Relaxed structures: I41/amd Mo2N(001) on C2/m TiO(20-1)

3 cells of Mo2N(001) on 2 of TiO(20-1), with [100] along [010]; the film is strained by −1.7% and −3.0% in the plane and +5.0% along its normal. The learned potential PET-MAD placed the film on the substrate, for up to three pairs of terminations. DFT then relaxed up to 6 Å on each side of the interface, with the rest of the substrate held and the rest of the film rigid, and the same atoms of each slab alone.

The interface (36 Mo, 18 N, 30 O and 30 Ti atoms), relaxed in r2SCAN+rVV10:
114
Lattice="4.1283 0 0 0 12.5443 0 0 0 36" pbc="T T F"
O 4.122 0.028 6.55
O 2.058 6.3 6.55
O 2.061 1.86 6.56
O 4.119 4.126 6.579
O 4.125 8.132 6.56
O 2.055 10.398 6.579
Ti 4.122 2.164 6.691
Ti 4.124 6.035 6.655
Ti 2.058 8.437 6.691
Ti 2.06 12.308 6.655
Ti 2.06 2.054 8.619
Ti 4.126 4.051 8.623
Ti 2.061 6.241 8.636
O 4.125 6.194 8.625
Ti 4.124 8.326 8.619
Ti 2.062 10.323 8.623
O 2.061 12.466 8.625
Ti 4.125 12.513 8.636
O 2.061 4.139 8.71
O 4.125 10.411 8.71
Ti 4.125 1.941 10.586
Ti 2.061 8.213 10.586
O 2.061 2.069 10.7
O 0 4.072 10.707
O 2.058 6.206 10.708
O 4.125 8.341 10.7
O 2.064 10.344 10.707
O 4.122 12.478 10.708
Ti 2.064 4.197 10.817
Ti 0 10.469 10.817
O 4.126 2.022 12.692
Ti 4.127 4.135 12.749
Ti 2.062 6.174 12.698
O 2.062 8.306 12.682
Ti 4.126 12.434 12.728
Ti 2.062 2.123 12.773
O 4.126 6.259 12.79
Ti 4.126 8.4 12.757
Ti 2.062 10.425 12.768
O 2.062 12.534 12.867
Ti 2.062 4.054 14.655
Ti 4.126 10.351 14.669
O 2.062 2.103 14.844
O 4.126 4.275 14.788
O 2.062 6.194 14.757
O 4.126 8.373 14.78
O 4.126 12.467 14.83
Ti 4.126 6.392 14.893
O 2.062 10.55 14.851
Ti 2.062 0.124 15.005
O 2.062 4.222 16.811
Ti 4.126 4.462 16.831
Ti 2.062 6.357 16.818
Ti 4.126 8.233 16.784
O 4.126 10.439 16.837
Ti 4.126 0.097 16.886
Ti 2.062 2.068 16.936
O 4.126 2.21 16.94
O 2.062 8.433 16.884
Ti 2.062 10.568 16.964
Mo 2.062 0.059 18.754
N 4.125 4.223 18.89
N 4.125 8.426 18.877
N 4.127 0.061 19.034
Mo 4.126 6.326 18.997
Mo 2.061 8.407 19.044
Mo 4.126 2.142 19.107
Mo 2.061 4.248 19.059
Mo 4.127 10.517 19.077
Mo 2.063 2.145 20.81
Mo 2.063 6.334 20.822
Mo 2.062 10.514 20.799
N 2.064 0.058 20.964
Mo 0.001 4.263 20.963
Mo 0.001 8.416 20.954
Mo 0 0.052 21.138
N 2.065 4.245 21.159
N 2.065 8.425 21.175
N 2.064 2.167 22.916
N 2.065 6.334 22.93
N 2.064 10.501 22.911
Mo 2.065 0.06 23.132
Mo 0 2.12 23.102
Mo 0 6.331 23.099
Mo 0 10.548 23.099
Mo 2.065 4.245 23.245
Mo 2.065 8.423 23.247
Mo 0.003 0.061 24.973
Mo 2.063 2.15 25.05
Mo 0.003 4.242 24.973
Mo 2.063 6.332 25.05
Mo 0.003 8.424 24.973
Mo 2.063 10.513 25.05
N 4.125 2.152 25.241
N 4.125 6.333 25.241
N 4.125 10.515 25.241
N 4.123 0.059 27.095
N 4.123 4.24 27.095
N 4.123 8.422 27.095
Mo 2.06 0.06 27.239
Mo 2.06 4.242 27.239
Mo 2.06 8.423 27.239
Mo 0.003 2.148 27.372
Mo 0.003 6.329 27.372
Mo 0.003 10.511 27.372
Mo 4.128 0.05 29.118
Mo 2.079 2.151 29.12
Mo 4.128 4.231 29.118
Mo 2.079 6.332 29.12
Mo 4.128 8.413 29.118
Mo 2.079 10.514 29.12
N 2.063 0.059 29.46
N 2.063 4.24 29.46
N 2.063 8.421 29.46

The strained slab of I41/amd Mo2N(001) alone (36 Mo and 18 N atoms), relaxed in r2SCAN+rVV10:
54
Lattice="4.1283 0 0 0 12.5443 0 0 0 24" pbc="T T F"
N 4.111 4.132 6.612
N 4.11 8.313 6.612
N 4.111 12.495 6.611
Mo 4.112 2.04 6.998
Mo 2.047 4.123 6.957
Mo 4.111 6.221 6.998
Mo 2.047 8.304 6.957
Mo 4.111 10.403 6.998
Mo 2.047 12.485 6.957
Mo 2.047 2.039 8.68
Mo 2.047 6.221 8.681
Mo 2.047 10.402 8.681
Mo 4.109 4.132 8.824
Mo 4.109 8.314 8.825
Mo 4.109 12.495 8.824
N 2.045 4.13 9.001
N 2.045 8.312 9.001
N 2.045 12.493 9.001
N 2.045 2.04 10.841
N 2.045 6.221 10.841
N 2.045 10.403 10.841
Mo 4.109 2.039 11.006
Mo 4.109 6.22 11.006
Mo 4.109 10.401 11.006
Mo 2.045 4.13 11.147
Mo 2.045 8.312 11.147
Mo 2.045 12.493 11.147
Mo 4.112 4.131 12.881
Mo 4.112 8.312 12.881
Mo 4.112 12.493 12.881
Mo 2.043 2.039 12.957
Mo 2.043 6.22 12.957
Mo 2.043 10.402 12.957
N 4.105 2.04 13.149
N 4.105 6.222 13.149
N 4.105 10.403 13.149
N 4.103 4.128 15.003
N 4.103 8.31 15.003
N 4.103 12.491 15.003
Mo 2.041 4.13 15.147
Mo 2.041 8.312 15.147
Mo 2.041 12.493 15.147
Mo 4.112 2.036 15.28
Mo 4.112 6.218 15.28
Mo 4.112 10.399 15.28
Mo 2.06 2.039 17.028
Mo 4.108 4.12 17.026
Mo 2.06 6.221 17.028
Mo 4.108 8.301 17.026
Mo 2.06 10.402 17.028
Mo 4.108 12.482 17.026
N 2.043 4.128 17.368
N 2.043 8.31 17.368
N 2.043 12.491 17.368

The interface (36 Mo, 18 N, 30 O and 30 Ti atoms), relaxed in r2SCAN+rVV10:
114
Lattice="4.1283 0 0 0 12.5443 0 0 0 38.4" pbc="T T F"
O 4.12 1.949 7.639
O 2.057 4.112 7.622
O 2.055 8.221 7.639
O 4.121 10.384 7.622
Ti 2.053 2.026 7.968
Ti 4.121 4.067 8.028
Ti 2.052 6.131 7.95
Ti 4.117 8.298 7.968
Ti 2.057 10.34 8.028
Ti 4.116 12.403 7.95
Ti 4.124 6.106 9.822
Ti 2.06 12.378 9.822
Ti 0 2.046 9.871
Ti 2.064 8.319 9.871
O 2.064 1.974 9.966
O 4.118 4.082 9.961
O 2.059 6.196 9.961
O 0 8.246 9.966
O 2.054 10.354 9.961
O 4.123 12.468 9.961
Ti 2.058 1.984 12.006
Ti 0.001 4.036 11.986
O 0.001 6.154 11.955
Ti 2.066 6.209 12.02
Ti 4.122 8.256 12.006
Ti 2.065 10.308 11.986
O 2.065 12.426 11.955
Ti 0.002 12.481 12.02
O 2.063 4.091 12.075
O 4.127 10.364 12.075
Ti 4.126 1.906 13.902
Ti 2.062 8.183 13.919
O 0 4.038 14.043
O 2.057 10.316 14.035
O 4.117 12.469 14.04
O 2.062 2.094 14.053
O 2.066 6.204 14.054
O 4.125 8.357 14.059
Ti 2.065 4.218 14.205
Ti 4.121 10.477 14.195
O 4.124 2.022 16.02
O 2.065 8.312 16.044
Ti 4.11 12.435 16.04
Ti 2.06 2.119 16.122
Ti 0.009 4.15 16.09
Ti 2.074 6.166 16.07
Ti 0.001 8.458 16.132
Ti 2.051 10.41 16.082
O 0.011 6.278 16.248
O 2.033 12.51 16.243
Ti 2.083 4.026 17.988
O 2.086 6.15 18.145
O 4.047 12.401 18.061
O 2.072 2.066 18.18
O 0.021 4.271 18.151
O 0.017 8.335 18.172
Ti 0 10.306 18.227
O 2.057 10.553 18.168
Ti 1.925 0.122 18.366
Ti 0.024 6.373 18.372
N 2.106 4.159 20.143
N 2.103 8.361 20.156
Mo 0.129 12.471 20.213
Mo 0.042 4.242 20.334
Mo 2.099 6.283 20.314
Mo 0.041 8.349 20.287
Mo 2.106 2.066 20.368
Mo 2.11 10.418 20.361
N 2.203 12.534 20.417
Mo 0.058 2.08 22.068
Mo 0.04 6.248 22.112
Mo 0.051 10.449 22.111
Mo 2.096 4.178 22.248
Mo 2.098 8.338 22.239
N 0.021 0.003 22.335
N 0.035 8.348 22.439
N 0.033 4.163 22.457
Mo 2.088 12.519 22.483
N 0.03 2.087 24.223
N 0.036 6.247 24.217
N 0.032 10.423 24.226
Mo 2.095 2.042 24.397
Mo 2.099 6.236 24.397
Mo 2.098 10.485 24.401
Mo 0.026 4.166 24.54
Mo 0.028 8.34 24.528
Mo 0.028 12.528 24.467
Mo 0.025 2.071 26.349
Mo 2.094 4.163 26.273
Mo 0.025 6.253 26.349
Mo 2.094 8.345 26.273
Mo 0.025 10.434 26.349
Mo 2.094 12.526 26.273
N 2.087 2.073 26.541
N 2.087 6.254 26.541
N 2.087 10.435 26.541
N 2.085 4.161 28.395
N 2.085 8.342 28.395
N 2.085 12.524 28.395
Mo 0.023 4.163 28.539
Mo 0.023 8.344 28.539
Mo 0.023 12.525 28.539
Mo 2.094 2.069 28.672
Mo 2.094 6.25 28.672
Mo 2.094 10.432 28.672
Mo 0.042 2.072 30.42
Mo 2.09 4.152 30.418
Mo 0.042 6.253 30.42
Mo 2.09 8.334 30.418
Mo 0.042 10.434 30.42
Mo 2.09 12.515 30.418
N 0.026 4.161 30.759
N 0.026 8.342 30.759
N 0.026 12.524 30.759
